Relaxed structures: F-43m InP(110) on Fm-3m BaTe(100)

6 cells of InP(110) on 6 of BaTe(100), with [1-1-1] along [011]; the film is strained by +3.3% and −2.6% in the plane and −0.3% along its normal. The learned potential PET-MAD placed the film on the substrate, for up to three pairs of terminations. DFT then relaxed up to 6 Å on each side of the interface, with the rest of the substrate held and the rest of the film rigid, and the same atoms of each slab alone.

The interface (36 Ba, 66 In, 66 P and 36 Te atoms), relaxed in r2SCAN+rVV10:
204
Lattice="9.9285 0 0 0 14.8927 0 0 0 56" pbc="T T F"
Te 0.005 0.005 7.178
Te 4.969 0.005 7.178
Te 0.005 4.969 7.178
Te 4.969 4.969 7.178
Te 0.005 9.933 7.178
Te 4.969 9.933 7.178
Ba 2.488 2.485 7.258
Ba 7.453 2.485 7.258
Ba 2.488 7.449 7.258
Ba 7.453 7.449 7.258
Ba 2.488 12.414 7.258
Ba 7.453 12.414 7.258
Ba 0.006 0.006 10.659
Ba 4.971 0.006 10.659
Te 2.486 2.488 10.679
Te 7.45 2.488 10.679
Ba 0.006 4.97 10.659
Ba 4.971 4.97 10.659
Te 2.486 7.453 10.679
Te 7.45 7.453 10.679
Ba 0.006 9.934 10.659
Ba 4.971 9.934 10.659
Te 2.486 12.417 10.679
Te 7.45 12.417 10.679
Te 0 0 14.181
Te 4.964 0 14.181
Ba 2.482 2.482 14.181
Ba 7.446 2.482 14.181
Te 0 4.964 14.181
Te 4.964 4.964 14.181
Ba 2.482 7.446 14.181
Ba 7.446 7.446 14.181
Te 0 9.928 14.181
Te 4.964 9.928 14.181
Ba 2.482 12.411 14.181
Ba 7.446 12.411 14.181
Ba 0 0 17.691
Ba 4.964 0 17.691
Te 2.482 2.482 17.691
Te 7.446 2.482 17.691
Ba 0 4.964 17.691
Ba 4.964 4.964 17.691
Te 2.482 7.446 17.691
Te 7.446 7.446 17.691
Ba 0 9.928 17.691
Ba 4.964 9.928 17.691
Te 2.482 12.411 17.691
Te 7.446 12.411 17.691
Ba 2.502 12.368 21.134
Te 4.905 0.041 21.162
Ba 2.446 2.49 21.215
Ba 7.466 2.452 21.185
Ba 7.466 7.43 21.219
Ba 2.478 7.456 21.163
Te 5.018 9.883 21.193
Te 9.88 9.925 21.154
Ba 7.419 12.43 21.193
Te 0.046 14.88 21.248
Te 4.964 4.942 21.287
Te 9.927 4.953 21.267
Te 2.497 7.501 24.505
Te 2.53 12.285 24.504
Te 7.447 2.369 24.56
Ba 9.927 9.979 24.6
Te 7.341 12.465 24.617
Ba 4.957 14.887 24.636
Ba 4.93 4.934 24.733
Ba 4.948 9.889 24.74
Ba 0.029 14.721 24.763
Ba 0.029 4.964 24.876
Te 7.579 7.411 25.018
Te 2.399 2.446 25.267
P 8.837 3.461 27.74
P 2.092 5.752 27.709
P 8.8 10.748 27.659
P 5.341 0.922 27.763
P 5.285 8.437 27.805
P 2.025 13.402 27.788
In 7.817 8.378 27.881
In 1.449 3.304 28.008
In 7.786 1.231 28.164
In 4.435 6.167 28.419
In 1.252 11.073 28.366
In 4.44 13.558 28.413
In 1.353 6.964 29.849
In 8.041 11.967 29.8
In 8.13 4.55 29.913
P 8.758 7.028 29.873
P 8.76 14.467 29.88
P 2.178 2.002 30.04
In 4.686 2.087 29.954
P 5.555 4.523 29.968
P 2.17 9.436 30.029
In 4.692 9.513 30.004
P 5.505 11.95 30.002
In 1.37 14.473 30.001
P 5.494 0.813 32.033
In 8.025 0.804 32.028
P 8.786 3.272 32.04
P 2.165 5.788 32.011
In 8.042 8.272 32.008
P 8.756 10.757 31.988
In 1.39 3.337 32.062
In 4.706 5.782 32.059
P 5.504 8.233 32.058
In 1.356 10.742 32.078
P 2.171 13.185 32.063
In 4.711 13.255 32.079
P 2.179 2.03 34.115
In 4.707 2.057 34.115
P 5.488 4.513 34.115
In 8.016 4.539 34.115
In 1.397 7.022 34.115
P 8.797 6.995 34.115
P 2.179 9.477 34.115
In 4.707 9.504 34.115
P 5.488 11.959 34.115
In 8.016 11.986 34.115
P 8.797 14.441 34.115
In 1.397 14.468 34.115
P 5.488 0.789 36.189
In 8.016 0.816 36.189
In 1.397 3.298 36.189
P 8.797 3.271 36.189
P 2.179 5.754 36.189
In 4.707 5.78 36.189
P 5.488 8.236 36.189
In 8.016 8.263 36.189
In 1.397 10.745 36.189
P 8.797 10.718 36.189
P 2.179 13.2 36.189
In 4.707 13.227 36.189
P 2.179 2.03 38.263
In 4.707 2.057 38.263
P 5.488 4.513 38.263
In 8.016 4.539 38.263
In 1.397 7.022 38.263
P 8.797 6.995 38.263
P 2.179 9.477 38.263
In 4.707 9.504 38.263
P 5.488 11.959 38.263
In 8.016 11.986 38.263
P 8.797 14.441 38.263
In 1.397 14.468 38.263
P 5.488 0.789 40.337
In 8.016 0.816 40.337
In 1.397 3.298 40.337
P 8.797 3.271 40.337
P 2.179 5.754 40.337
In 4.707 5.78 40.337
P 5.488 8.236 40.337
In 8.016 8.263 40.337
In 1.397 10.745 40.337
P 8.797 10.718 40.337
P 2.179 13.2 40.337
In 4.707 13.227 40.337
P 2.179 2.03 42.411
In 4.707 2.057 42.411
P 5.488 4.513 42.411
In 8.016 4.539 42.411
In 1.397 7.022 42.411
P 8.797 6.995 42.411
P 2.179 9.477 42.411
In 4.707 9.504 42.411
P 5.488 11.959 42.411
In 8.016 11.986 42.411
P 8.797 14.441 42.411
In 1.397 14.468 42.411
In 8.007 0.839 44.447
In 1.388 3.321 44.447
In 4.698 5.803 44.447
In 8.007 8.285 44.447
In 1.388 10.767 44.447
In 4.698 13.25 44.447
P 5.471 0.816 44.507
P 8.781 3.298 44.507
P 2.162 5.78 44.507
P 5.471 8.262 44.507
P 8.781 10.744 44.507
P 2.162 13.226 44.507
P 2.168 2.034 46.534
P 5.478 4.516 46.534
P 8.787 6.999 46.534
P 2.168 9.481 46.534
P 5.478 11.963 46.534
P 8.787 14.445 46.534
In 4.689 2.066 46.632
In 7.998 4.549 46.632
In 1.379 7.031 46.632
In 4.689 9.513 46.632
In 7.998 11.995 46.632
In 1.379 14.477 46.632
In 7.79 1.173 48.175
In 1.171 3.655 48.175
In 4.481 6.138 48.175
In 7.79 8.62 48.175
In 1.171 11.102 48.175
In 4.481 13.584 48.175
P 5.394 0.932 48.838
P 8.704 3.415 48.838
P 2.084 5.897 48.838
P 5.394 8.379 48.838
P 8.704 10.861 48.838
P 2.084 13.343 48.838

The strained slab of F-43m InP(110) alone (66 In and 66 P atoms), relaxed in r2SCAN+rVV10:
132
Lattice="9.9285 0 0 0 14.8927 0 0 0 34.56" pbc="T T F"
P 5.394 0.937 6.691
P 8.703 3.419 6.691
P 2.084 5.901 6.691
P 5.394 8.383 6.691
P 8.703 10.865 6.691
P 2.084 13.347 6.691
In 7.793 1.173 7.359
In 1.174 3.655 7.359
In 4.483 6.137 7.359
In 7.793 8.619 7.359
In 1.174 11.101 7.359
In 4.484 13.583 7.359
In 4.703 2.055 8.896
In 8.013 4.537 8.896
In 1.394 7.019 8.896
In 4.703 9.501 8.896
In 8.012 11.984 8.896
In 1.394 14.466 8.896
P 2.175 2.029 9.004
P 5.484 4.512 9.005
P 8.794 6.994 9.004
P 2.175 9.476 9.004
P 5.484 11.958 9.004
P 8.794 14.44 9.004
P 5.476 0.815 11.034
P 8.786 3.297 11.034
P 2.167 5.779 11.035
P 5.476 8.261 11.034
P 8.786 10.743 11.034
P 2.167 13.226 11.034
In 8.014 0.836 11.088
In 1.395 3.318 11.087
In 4.704 5.8 11.088
In 8.014 8.282 11.088
In 1.395 10.764 11.088
In 4.704 13.246 11.088
P 2.183 2.03 13.133
In 4.711 2.057 13.133
P 5.492 4.513 13.133
In 8.02 4.539 13.133
In 1.401 7.022 13.133
P 8.802 6.995 13.133
P 2.183 9.477 13.133
In 4.711 9.504 13.133
P 5.492 11.959 13.133
In 8.02 11.986 13.133
P 8.802 14.441 13.133
In 1.401 14.468 13.133
P 5.492 0.789 15.206
In 8.02 0.816 15.206
In 1.401 3.298 15.206
P 8.802 3.271 15.206
P 2.183 5.754 15.206
In 4.711 5.78 15.206
P 5.492 8.236 15.206
In 8.02 8.263 15.206
In 1.401 10.745 15.206
P 8.802 10.718 15.206
P 2.183 13.2 15.206
In 4.711 13.227 15.206
P 2.183 2.03 17.28
In 4.711 2.057 17.28
P 5.492 4.513 17.28
In 8.02 4.539 17.28
In 1.401 7.022 17.28
P 8.802 6.995 17.28
P 2.183 9.477 17.28
In 4.711 9.504 17.28
P 5.492 11.959 17.28
In 8.02 11.986 17.28
P 8.802 14.441 17.28
In 1.401 14.468 17.28
P 5.492 0.789 19.355
In 8.02 0.816 19.355
In 1.401 3.298 19.355
P 8.802 3.271 19.355
P 2.183 5.754 19.355
In 4.711 5.78 19.355
P 5.492 8.236 19.355
In 8.02 8.263 19.355
In 1.401 10.745 19.355
P 8.802 10.718 19.355
P 2.183 13.2 19.355
In 4.711 13.227 19.355
P 2.183 2.03 21.429
In 4.711 2.057 21.429
P 5.492 4.513 21.429
In 8.02 4.539 21.429
In 1.401 7.022 21.429
P 8.802 6.995 21.429
P 2.183 9.477 21.429
In 4.711 9.504 21.429
P 5.492 11.959 21.429
In 8.02 11.986 21.429
P 8.802 14.441 21.429
In 1.401 14.468 21.429
P 5.476 0.816 23.525
In 8.012 0.839 23.465
In 1.393 3.321 23.465
P 8.785 3.298 23.525
P 2.166 5.78 23.525
In 4.702 5.803 23.465
P 5.476 8.262 23.525
In 8.012 8.285 23.465
P 8.785 10.744 23.525
In 1.393 10.767 23.465
P 2.166 13.226 23.525
In 4.702 13.25 23.465
P 2.172 2.034 25.551
In 4.693 2.066 25.65
P 5.482 4.516 25.551
In 8.003 4.549 25.65
In 1.384 7.031 25.65
P 8.791 6.999 25.551
P 2.172 9.481 25.551
In 4.693 9.513 25.65
P 5.482 11.963 25.551
In 8.003 11.995 25.65
P 8.791 14.445 25.551
In 1.384 14.477 25.65
In 7.794 1.173 27.192
In 1.175 3.655 27.192
In 4.485 6.138 27.192
In 7.794 8.62 27.192
In 1.175 11.102 27.192
In 4.485 13.584 27.192
P 5.398 0.932 27.855
P 8.708 3.415 27.855
P 2.089 5.897 27.855
P 5.398 8.379 27.855
P 8.708 10.861 27.855
P 2.089 13.343 27.855
